Relaxed structures from a DFT study of an O vacancy near the interface of orthorhombic Hf0.5Zr0.5O2(100) on amorphous SiO2

They can include metastable forms and reference structures, such as a clean host or a free molecule. Learned potentials proposed many of the starting structures, and made any amorphous part.

A periodic cell (Hf25O173Si37Zr25, charge +1, net moment 1 μB), relaxed in HSE06:
260
Lattice="11.3069 0 0 0.0483 11.343 0 0 0 25.8547" pbc="T T T"
O 9.687 7.987 0.023
O 2.89 6.003 0.131
O 11.169 10.27 0.071
O 6.735 1.093 0.197
O 4.957 7.655 0.234
O 9.311 1.914 0.273
O 0.366 6.81 0.312
O 7.265 8.867 0.26
O 4.849 4.118 0.421
O 2.435 10.912 0.359
Zr 2.328 1.828 0.989
Zr 9.153 4.141 0.955
Hf 1.127 5.012 0.966
Hf 3.537 9.264 1.008
Zr 11.274 8.601 1.221
Hf 5.981 2.846 1.343
Zr 4.632 5.841 1.301
Zr 6.786 10.69 1.278
Hf 8.218 7.393 1.394
Hf 10.411 0.61 1.452
O 8.726 10.802 1.767
O 10.941 3.732 1.853
O 6.585 6.188 1.851
O 1.848 8.502 1.895
O 7.697 3.346 2.43
O 2.051 3.356 2.446
O 5.307 10.119 2.449
O 0.862 1.102 2.464
O 3.145 5.588 2.619
O 8.886 5.62 2.582
O 9.879 7.945 2.567
O 6.271 1.159 2.718
O 4.137 7.926 2.651
O 10.979 10.244 2.699
O 0.687 6.184 2.925
O 7.466 8.678 2.949
O 5.279 4.074 2.975
O 2.987 10.908 2.978
O 9.751 1.659 3.104
Zr 0.231 2.861 3.636
Zr 2.408 7.343 3.627
Zr 4.574 0.479 3.741
Zr 7.055 5.135 3.655
Zr 9.228 9.697 3.739
Hf 7.906 1.825 4.027
Hf 3.429 4.098 4.013
Hf 10.292 6.316 4.024
Hf 5.644 8.583 3.967
Hf 1.23 10.902 3.982
O 3.531 2.034 4.439
O 10.338 4.263 4.522
O 5.821 6.542 4.458
O 1.264 8.836 4.5
O 8.028 11.118 4.478
O 0.501 1.291 5.027
O 7.275 3.568 5.047
O 2.751 5.829 5.102
O 9.565 8.104 5.056
O 5.054 10.329 5.056
O 1.676 3.562 5.22
O 8.465 5.833 5.217
O 3.941 8.086 5.263
O 10.691 10.395 5.27
O 6.179 1.289 5.358
O 6.975 8.837 5.65
O 9.149 2.034 5.729
O 4.683 4.282 5.704
O 0.197 6.562 5.698
O 2.515 11.128 5.669
Zr 2.296 1.823 6.291
Zr 9.092 4.091 6.306
Zr 4.561 6.354 6.293
Zr 0.059 8.651 6.275
Zr 6.85 10.889 6.316
Hf 10.352 0.655 6.62
Hf 8.111 7.439 6.601
Hf 3.628 9.687 6.632
Hf 5.839 2.897 6.673
Hf 1.351 5.152 6.655
O 6.415 6.263 7.104
O 1.903 8.595 7.13
O 4.118 1.77 7.184
O 10.931 4.004 7.157
O 8.671 10.861 7.161
O 0.825 1.152 7.583
O 9.886 7.975 7.635
O 7.612 3.453 7.71
O 3.129 5.685 7.678
O 5.391 10.251 7.655
O 8.761 5.709 7.837
O 11.019 10.245 7.824
O 1.974 3.419 7.93
O 4.253 8.001 7.868
O 6.505 1.18 7.987
O 0.747 6.291 8.327
O 7.509 8.605 8.304
O 9.763 1.788 8.4
O 5.231 3.987 8.41
O 3.054 10.849 8.357
Zr 6.931 5.238 8.917
Zr 2.488 7.448 8.888
Zr 9.214 9.757 8.892
Zr 4.734 0.658 8.971
Zr 0.17 2.907 8.953
Hf 10.203 6.437 9.182
Hf 1.211 10.842 9.153
Hf 5.695 8.725 9.296
Hf 7.924 1.946 9.358
Hf 3.414 4.052 9.359
O 1.205 8.791 9.647
O 5.702 6.634 9.677
O 10.311 4.378 9.818
O 3.529 1.989 9.99
O 8.298 11.301 9.958
O 0.629 1.24 10.095
O 2.726 5.848 10.248
O 9.596 8.18 10.222
O 5.155 10.491 10.245
O 7.3 3.729 10.402
O 8.411 5.994 10.395
O 10.71 10.401 10.362
O 3.889 8.22 10.539
O 6.192 1.476 10.634
O 1.603 3.564 10.622
O 7.023 8.988 10.925
O 4.66 4.331 11.041
O 11.312 6.579 11.002
O 9.161 2.237 11.129
O 2.261 10.871 11.112
Zr 4.449 6.429 11.446
Zr 0.121 8.689 11.447
Zr 2.167 1.57 11.518
Zr 9.035 4.303 11.495
Hf 9.982 0.436 11.668
Zr 6.726 10.989 11.69
Hf 8.228 7.586 11.832
Hf 1.222 5.29 11.856
Hf 5.896 3.072 12.12
O 6.376 6.416 12.145
O 1.813 8.266 12.276
Hf 3.343 9.528 12.321
O 10.858 4.014 12.51
O 0.266 1.51 12.595
O 8.444 11.157 12.583
O 2.997 5.846 12.825
O 9.885 8.213 12.874
O 10.954 10.356 12.939
O 3.455 1.014 12.965
O 8.772 5.836 12.981
O 6.066 1.296 13.139
O 5.157 10.424 13.083
O 7.448 3.847 13.219
O 4.611 7.776 13.169
O 1.885 3.299 13.27
Si 0.273 2.894 13.411
O 7.281 8.328 13.511
O 4.519 3.446 13.568
Si 6.102 7.277 13.561
Si 4.775 0.533 13.789
O 0.795 5.875 13.768
Si 10.328 9.304 14.02
Si 7.81 5.191 14.142
O 2.698 9.883 14.175
Si 2.27 6.151 14.321
Si 3.155 3.532 14.387
O 6.487 6.063 14.602
O 0.302 8.748 14.81
O 11.026 2.689 14.861
O 9.199 9.615 15.129
O 2.887 4.915 15.167
O 2.525 7.468 15.19
Si 1.867 8.954 15.186
O 4.738 0.685 15.413
O 2.86 2.379 15.483
O 8.688 5.011 15.479
O 0.353 0.309 15.988
Si 11.057 1.784 16.199
Si 4.089 1.842 16.382
O 9.516 7.368 16.452
O 9.508 1.602 16.604
O 5.061 3.144 16.555
Si 9.215 8.957 16.627
Si 9.403 5.783 16.725
O 1.777 9.572 16.699
O 10.798 5.03 17.055
Si 0.541 10.512 17.156
O 0.546 2.656 17.299
O 7.49 3.056 17.369
O 7.792 9.159 17.423
O 10.45 9.695 17.391
Si 6.029 3.565 17.779
O 3.65 1.41 17.888
Si 8.715 2.171 17.884
Si 11.091 3.829 18.116
O 8.614 5.569 18.1
O 6.08 5.142 18.168
O 0.789 0.006 18.513
O 8.145 0.925 18.718
O 9.752 3.109 18.712
Si 7.095 8.916 18.892
Si 7.325 5.807 19.004
O 5.539 2.731 19.073
O 5.485 9.072 19.186
O 0.684 4.34 19.329
O 7.31 7.378 19.285
Si 4.227 1.839 19.361
O 1.341 6.888 19.704
O 7.825 9.938 19.908
Si 8.483 0.036 20.015
Si 0.344 10.942 19.997
O 4.655 0.511 20.149
O 0.617 9.371 20.055
O 10.099 11.208 20.186
O 3.295 2.646 20.433
O 7.464 5.065 20.426
Si 1.173 5.428 20.382
O 3.125 8.72 20.444
Si 1.591 8.229 20.577
Si 4.73 8.795 20.613
O 2.607 5.059 20.995
O 1.04 0.428 21.155
O 5.077 4.362 21.241
O 7.986 0.85 21.294
O 5.239 7.444 21.352
Si 3.575 3.884 21.472
O 0.162 5.545 21.649
Si 4.692 0.146 21.728
Si 6.59 4.613 21.699
O 5.116 9.932 21.705
O 1.08 7.95 22.096
O 7.235 3.25 22.256
O 3.286 0.351 22.446
Si 7.236 1.657 22.428
O 5.739 1.071 22.539
Si 1.717 0.615 22.591
O 6.523 5.76 22.846
Si 0.454 6.632 22.817
Si 5.497 7.014 22.889
O 3.415 3.633 23.079
O 1.463 2.079 23.233
O 4.114 6.679 23.643
O 10.415 6.783 23.693
O 1.196 10.895 23.691
O 8.067 1.403 23.802
O 1.622 6.208 23.839
O 6.194 8.209 23.759
Si 2.566 2.825 24.196
Si 2.84 6.93 24.631
O 3.374 1.757 25.104
O 2.683 8.458 25.146
Si 7.925 1.918 25.291
Si 10.213 6.457 25.278
Si 5.893 8.676 25.252
Si 1.114 11.082 25.272
O 1.868 3.555 25.534
O 10.714 4.821 25.552
O 5.215 10.102 25.644
O 7.437 3.423 25.667
O 0.593 1.219 25.804
O 8.665 5.895 25.824

A periodic cell (Hf25O173Si37Zr25), relaxed in HSE06:
260
Lattice="11.3069 0 0 0.0483 11.343 0 0 0 25.8547" pbc="T T T"
O 0.621 1.098 0.003
O 2.956 5.984 0.056
O 9.755 7.93 0.102
O 6.723 1.074 0.23
O 5.056 7.603 0.167
O 7.338 8.888 0.185
O 11.261 10.115 0.206
O 9.318 1.896 0.293
O 0.425 6.723 0.28
O 2.526 10.8 0.327
O 4.929 4.176 0.383
Hf 1.184 4.868 0.783
Hf 3.62 9.134 0.859
Zr 9.105 4.155 0.953
Zr 2.535 1.448 1.337
Zr 4.603 5.828 1.329
Zr 6.743 10.66 1.313
Hf 10.409 0.534 1.404
Hf 5.857 2.796 1.356
Hf 8.173 7.41 1.369
Zr 11.318 8.402 1.406
O 8.705 10.804 1.787
O 10.947 3.901 1.892
O 6.557 6.242 1.885
O 1.949 8.662 1.914
O 7.601 3.384 2.428
O 5.128 10.146 2.382
O 0.723 1.095 2.501
O 2.034 3.228 2.465
O 2.913 5.561 2.514
O 8.852 5.633 2.59
O 4.177 7.819 2.595
O 9.701 7.986 2.614
O 6.421 1.092 2.767
O 10.953 10.202 2.762
O 2.852 0.025 2.935
O 0.562 6.682 2.939
O 7.346 8.851 2.86
O 5.199 4.199 2.953
O 9.72 1.732 3.063
Zr 0.172 2.885 3.599
Zr 7.02 5.17 3.644
Zr 2.399 7.406 3.609
Zr 4.634 0.656 3.707
Zr 9.177 9.755 3.732
Hf 5.592 8.643 3.936
Hf 7.924 1.884 4.012
Hf 3.363 4.115 3.969
Hf 10.215 6.389 4.046
Hf 1.178 10.967 4.016
O 10.339 4.342 4.535
O 5.823 6.611 4.478
O 1.33 8.935 4.544
O 8.07 11.194 4.546
O 3.587 2.133 4.573
O 7.264 3.613 5.049
O 5.035 10.376 5.012
O 0.479 1.341 5.052
O 2.735 5.869 5.052
O 9.547 8.161 5.08
O 1.636 3.609 5.218
O 8.423 5.888 5.232
O 3.913 8.135 5.238
O 10.685 10.442 5.294
O 6.159 1.345 5.365
O 6.978 8.893 5.613
O 9.167 2.103 5.74
O 4.676 4.354 5.693
O 0.176 6.616 5.71
O 2.5 11.19 5.678
Zr 2.286 1.881 6.293
Zr 9.079 4.142 6.301
Zr 4.553 6.392 6.258
Zr 0.056 8.698 6.274
Zr 6.833 10.936 6.294
Hf 10.333 0.702 6.627
Hf 1.327 5.198 6.636
Hf 8.085 7.496 6.601
Hf 3.614 9.738 6.601
Hf 5.809 2.954 6.66
O 6.393 6.323 7.12
O 1.894 8.646 7.145
O 4.098 1.841 7.231
O 10.914 4.057 7.176
O 8.648 10.915 7.189
O 0.803 1.195 7.597
O 9.869 8.022 7.645
O 5.369 10.299 7.636
O 7.589 3.501 7.707
O 3.103 5.736 7.65
O 8.745 5.755 7.841
O 11.005 10.282 7.833
O 1.957 3.466 7.936
O 4.241 8.048 7.859
O 6.49 1.224 7.99
O 0.733 6.337 8.329
O 7.488 8.657 8.301
O 9.747 1.832 8.417
O 5.215 4.049 8.412
O 3.043 10.895 8.356
Zr 6.918 5.282 8.91
Zr 2.48 7.484 8.87
Zr 9.204 9.797 8.888
Zr 4.719 0.698 8.96
Zr 0.16 2.943 8.952
Hf 1.202 10.879 9.145
Hf 10.191 6.477 9.176
Hf 7.904 1.985 9.349
Hf 5.674 8.763 9.283
Hf 3.403 4.085 9.354
O 5.69 6.677 9.686
O 1.198 8.826 9.651
O 10.304 4.415 9.829
O 3.522 2.028 10.008
O 8.288 11.34 9.977
O 0.628 1.275 10.099
O 2.722 5.879 10.241
O 9.585 8.215 10.226
O 5.152 10.525 10.234
O 7.289 3.764 10.399
O 8.399 6.029 10.396
O 10.698 10.437 10.363
O 3.878 8.257 10.547
O 6.18 1.512 10.635
O 1.59 3.599 10.633
O 7.01 9.014 10.929
O 4.652 4.361 11.046
O 11.304 6.612 11.003
O 9.144 2.269 11.139
O 2.249 10.897 11.115
Zr 4.443 6.458 11.444
Zr 0.114 8.722 11.437
Zr 2.156 1.599 11.519
Zr 9.028 4.331 11.488
Hf 9.956 0.464 11.668
Zr 6.721 11.017 11.676
Hf 8.217 7.614 11.828
Hf 1.209 5.32 11.852
Hf 5.888 3.097 12.111
O 6.372 6.427 12.15
O 1.799 8.291 12.282
Hf 3.328 9.554 12.309
O 10.849 4.038 12.522
O 0.248 1.532 12.594
O 8.431 11.177 12.597
O 2.986 5.862 12.823
O 9.884 8.228 12.871
O 10.943 10.378 12.94
O 3.438 1.022 12.971
O 8.769 5.857 12.98
O 6.051 1.313 13.134
O 5.15 10.434 13.064
O 7.442 3.862 13.218
O 4.608 7.782 13.18
O 1.877 3.303 13.284
Si 0.261 2.911 13.414
O 7.276 8.34 13.517
O 4.513 3.456 13.571
Si 6.1 7.286 13.566
Si 4.765 0.538 13.776
O 0.79 5.887 13.777
Si 10.332 9.315 14.014
Si 7.814 5.201 14.138
O 2.704 9.894 14.181
Si 2.268 6.158 14.321
Si 3.152 3.535 14.393
O 6.497 6.076 14.612
O 0.307 8.765 14.81
O 11.022 2.687 14.867
O 9.202 9.599 15.13
O 2.885 4.921 15.168
O 2.524 7.474 15.194
Si 1.873 8.963 15.186
O 4.731 0.662 15.403
O 2.872 2.384 15.498
O 8.707 4.995 15.465
O 0.375 0.301 15.988
Si 11.078 1.775 16.198
Si 4.093 1.81 16.384
O 9.547 7.341 16.458
O 9.538 1.576 16.628
O 5.091 3.086 16.575
Si 9.236 8.93 16.618
Si 9.425 5.753 16.717
O 1.786 9.57 16.706
O 10.822 5.01 17.066
Si 0.548 10.508 17.163
O 0.578 2.645 17.292
O 7.516 2.976 17.428
O 7.81 9.113 17.408
O 10.458 9.684 17.385
Si 6.049 3.482 17.814
O 3.653 1.353 17.884
Si 8.768 2.123 17.932
Si 11.13 3.809 18.126
O 8.618 5.51 18.074
O 6.086 5.063 18.185
O 0.761 0.013 18.524
O 9.799 3.086 18.735
O 8.26 0.864 18.784
Si 7.128 8.851 18.877
Si 7.342 5.739 18.996
O 5.556 2.623 19.09
O 5.519 9.005 19.155
O 0.734 4.299 19.337
O 7.344 7.312 19.265
Si 4.23 1.744 19.369
O 1.506 6.786 19.732
O 0.73 9.274 19.896
O 7.863 9.859 19.901
Si 0.401 10.837 20.003
Si 8.6 11.279 20.065
O 4.621 0.4 20.151
O 10.156 11.045 20.275
O 3.313 2.551 20.444
O 7.489 4.982 20.405
Si 1.222 5.352 20.429
O 3.197 8.675 20.497
Si 1.664 8.166 20.557
Si 4.806 8.721 20.603
O 2.587 4.902 21.129
O 1.126 0.242 21.193
O 5.098 4.276 21.244
O 5.326 7.356 21.303
O 8.04 0.724 21.353
Si 3.614 3.747 21.53
O 0.14 5.559 21.621
Si 4.731 0.036 21.731
Si 6.622 4.514 21.682
O 5.253 9.849 21.679
O 1.042 7.965 22.046
O 7.285 3.154 22.215
O 3.346 0.121 22.513
O 5.753 1.012 22.507
Si 7.266 1.568 22.45
Si 1.777 0.419 22.652
O 6.591 5.67 22.818
Si 0.442 6.645 22.794
Si 5.573 6.927 22.846
O 3.533 3.406 23.111
O 1.567 1.886 23.274
O 4.173 6.589 23.556
O 1.653 6.201 23.749
O 10.427 6.8 23.7
O 6.27 8.133 23.699
O 8.052 1.334 23.846
O 1.202 10.737 23.75
Si 2.598 2.706 24.261
Si 2.901 6.858 24.535
O 2.774 8.391 25.022
Si 5.98 8.641 25.181
Si 7.918 1.895 25.329
O 1.768 3.677 25.252
Si 10.22 6.43 25.283
Si 1.133 10.972 25.337
O 3.38 1.805 25.351
O 10.636 4.782 25.496
O 7.451 3.405 25.646
O 5.268 10.052 25.565
O 8.625 5.91 25.819

A periodic cell (Hf25O173Si37Zr25), relaxed in HSE06:
260
Lattice="11.3069 0 0 0.0483 11.343 0 0 0 25.8547" pbc="T T T"
O 9.692 7.981 0.02
O 11.203 10.259 0.065
O 6.729 1.079 0.181
O 2.884 6.005 0.156
O 4.962 7.642 0.238
O 9.306 1.898 0.287
O 0.351 6.78 0.32
O 7.269 8.854 0.263
O 4.83 4.096 0.443
O 2.463 10.92 0.382
Zr 2.451 1.827 1.015
Zr 9.114 4.124 0.96
Hf 1.1 4.968 0.952
Hf 3.562 9.296 1.059
Zr 11.294 8.59 1.209
Zr 4.641 5.833 1.3
Zr 6.808 10.7 1.27
Hf 10.453 0.609 1.443
Hf 5.896 2.781 1.389
Hf 8.225 7.394 1.403
O 8.761 10.772 1.756
O 10.913 3.718 1.854
O 6.59 6.189 1.862
O 1.86 8.465 1.889
O 7.697 3.325 2.445
O 2.026 3.385 2.441
O 5.317 10.087 2.411
O 0.917 1.094 2.473
O 3.194 5.578 2.649
O 8.889 5.615 2.589
O 9.902 7.933 2.563
O 6.404 1.074 2.744
O 4.149 7.916 2.663
O 11.009 10.235 2.692
O 0.705 6.155 2.934
O 5.304 4.046 3.01
O 7.485 8.675 2.965
O 2.997 10.783 3.003
O 9.786 1.634 3.11
Zr 4.566 0.522 3.614
Zr 0.245 2.849 3.624
Zr 2.418 7.323 3.619
Zr 7.065 5.122 3.653
Zr 9.25 9.696 3.724
Hf 7.934 1.823 4.022
Hf 3.436 4.063 4.005
Hf 10.305 6.305 4.019
Hf 5.648 8.593 3.966
Hf 1.242 10.887 3.985
O 3.503 1.991 4.46
O 10.347 4.253 4.527
O 5.835 6.537 4.472
O 1.259 8.804 4.5
O 8.083 11.111 4.51
O 0.506 1.285 5.034
O 5.065 10.338 5.029
O 7.297 3.57 5.064
O 2.759 5.813 5.111
O 9.576 8.098 5.054
O 1.684 3.549 5.23
O 8.479 5.83 5.222
O 3.949 8.077 5.265
O 10.711 10.383 5.27
O 6.202 1.301 5.351
O 9.17 2.034 5.747
O 4.686 4.263 5.708
O 0.197 6.543 5.709
O 6.979 8.831 5.66
O 2.48 11.098 5.703
Zr 2.303 1.803 6.289
Zr 9.107 4.088 6.3
Zr 4.573 6.341 6.277
Zr 0.075 8.637 6.267
Zr 6.849 10.892 6.283
Hf 10.359 0.641 6.611
Hf 8.121 7.434 6.59
Hf 3.651 9.684 6.608
Hf 5.858 2.887 6.667
Hf 1.366 5.14 6.65
O 6.425 6.252 7.109
O 1.919 8.581 7.131
O 4.129 1.763 7.188
O 10.944 3.997 7.169
O 8.672 10.854 7.173
O 0.823 1.144 7.592
O 9.893 7.969 7.636
O 5.403 10.249 7.65
O 7.625 3.449 7.721
O 3.143 5.674 7.684
O 8.773 5.703 7.84
O 11.03 10.231 7.824
O 1.984 3.408 7.937
O 4.268 7.996 7.866
O 6.514 1.177 7.989
O 0.759 6.287 8.332
O 7.52 8.589 8.316
O 9.771 1.777 8.415
O 5.244 3.982 8.417
O 3.067 10.842 8.361
Zr 0.176 2.898 8.948
Zr 6.94 5.236 8.91
Zr 2.499 7.445 8.874
Zr 9.221 9.753 8.88
Zr 4.739 0.652 8.959
Hf 1.22 10.837 9.143
Hf 10.213 6.435 9.175
Hf 3.424 4.052 9.349
Hf 5.704 8.722 9.284
Hf 7.931 1.943 9.352
O 5.708 6.63 9.682
O 1.218 8.786 9.651
O 10.321 4.374 9.824
O 3.541 1.986 9.993
O 8.308 11.297 9.971
O 0.644 1.232 10.098
O 2.736 5.845 10.249
O 9.607 8.175 10.224
O 5.171 10.487 10.24
O 7.307 3.727 10.409
O 8.419 5.992 10.396
O 10.719 10.396 10.359
O 3.897 8.219 10.544
O 6.202 1.474 10.636
O 1.611 3.56 10.626
O 7.028 8.982 10.933
O 4.666 4.327 11.045
O 11.321 6.576 11.004
O 9.167 2.235 11.136
O 2.275 10.866 11.114
Zr 4.46 6.425 11.441
Zr 0.129 8.686 11.44
Zr 2.177 1.568 11.51
Zr 9.046 4.299 11.49
Hf 9.982 0.431 11.661
Zr 6.738 10.986 11.682
Hf 1.232 5.285 11.848
Hf 8.236 7.582 11.826
Hf 5.907 3.069 12.11
O 6.387 6.407 12.147
O 1.817 8.266 12.284
Hf 3.351 9.522 12.309
O 10.865 4.012 12.515
O 0.271 1.505 12.596
O 8.452 11.152 12.59
O 3.004 5.842 12.824
O 9.892 8.21 12.875
O 10.96 10.354 12.938
O 3.461 1.017 12.969
O 8.782 5.832 12.983
O 6.075 1.293 13.138
O 5.161 10.421 13.078
O 7.455 3.84 13.225
O 4.621 7.767 13.172
O 1.891 3.295 13.272
Si 0.28 2.888 13.408
O 7.292 8.318 13.517
O 4.53 3.443 13.57
Si 6.112 7.27 13.56
Si 4.782 0.531 13.781
O 0.802 5.871 13.767
Si 10.334 9.303 14.015
Si 7.817 5.186 14.139
O 2.709 9.88 14.174
Si 2.276 6.147 14.315
Si 3.164 3.531 14.382
O 6.494 6.057 14.606
O 0.306 8.75 14.814
O 11.037 2.685 14.863
O 9.206 9.612 15.131
O 2.894 4.912 15.165
O 2.528 7.464 15.19
Si 1.874 8.952 15.178
O 4.749 0.684 15.408
O 2.867 2.38 15.483
O 8.694 5.01 15.481
O 0.361 0.308 15.993
Si 11.064 1.782 16.2
Si 4.1 1.841 16.374
O 5.068 3.147 16.549
O 9.521 7.367 16.46
O 9.514 1.596 16.608
Si 9.221 8.956 16.628
Si 9.405 5.781 16.727
O 1.787 9.566 16.695
O 10.8 5.027 17.06
Si 0.553 10.506 17.155
O 0.547 2.653 17.306
O 7.497 3.061 17.358
O 7.799 9.159 17.429
O 10.458 9.694 17.392
Si 6.035 3.57 17.771
O 3.666 1.405 17.88
Si 8.714 2.17 17.881
Si 11.091 3.826 18.121
O 8.619 5.569 18.105
O 6.086 5.146 18.164
O 0.858 11.337 18.516
O 8.129 0.932 18.717
O 9.749 3.106 18.713
Si 7.094 8.916 18.896
Si 7.33 5.807 19.008
O 5.55 2.734 19.063
O 5.482 9.062 19.192
O 0.676 4.336 19.338
O 7.316 7.379 19.289
Si 4.24 1.838 19.353
O 1.328 6.884 19.706
O 7.815 9.945 19.911
Si 8.479 0.042 20.012
Si 0.344 10.934 19.995
O 4.681 0.515 20.141
O 0.605 9.361 20.054
O 10.097 11.209 20.15
O 3.298 2.644 20.414
O 7.463 5.066 20.428
Si 1.176 5.424 20.389
O 3.116 8.714 20.44
Si 1.581 8.223 20.582
Si 4.721 8.788 20.62
O 2.624 5.06 20.968
O 1.023 0.412 21.164
O 5.082 4.345 21.236
O 8.005 0.854 21.299
O 5.228 7.441 21.363
Si 3.576 3.878 21.463
Si 4.698 0.152 21.722
Si 6.59 4.607 21.703
O 0.183 5.532 21.667
O 5.103 9.933 21.704
O 1.069 7.946 22.097
O 7.244 3.247 22.252
O 3.285 0.381 22.413
Si 7.249 1.655 22.439
O 5.752 1.065 22.533
Si 1.714 0.62 22.595
O 6.514 5.754 22.846
Si 0.459 6.627 22.835
Si 5.488 7.01 22.904
O 3.396 3.629 23.061
O 1.437 2.091 23.208
O 4.109 6.675 23.659
O 10.412 6.768 23.696
O 1.235 10.898 23.704
O 8.075 1.403 23.809
O 6.196 8.202 23.763
O 1.631 6.222 23.854
Si 2.541 2.824 24.184
Si 2.844 6.944 24.666
O 3.355 1.74 25.055
O 2.689 8.47 25.166
Si 7.92 1.918 25.305
Si 10.202 6.441 25.285
Si 5.893 8.667 25.261
Si 1.148 11.096 25.29
O 1.883 3.567 25.519
O 10.69 4.797 25.541
O 5.219 10.093 25.634
O 7.432 3.417 25.664
O 0.61 1.216 25.818
O 8.654 5.895 25.831
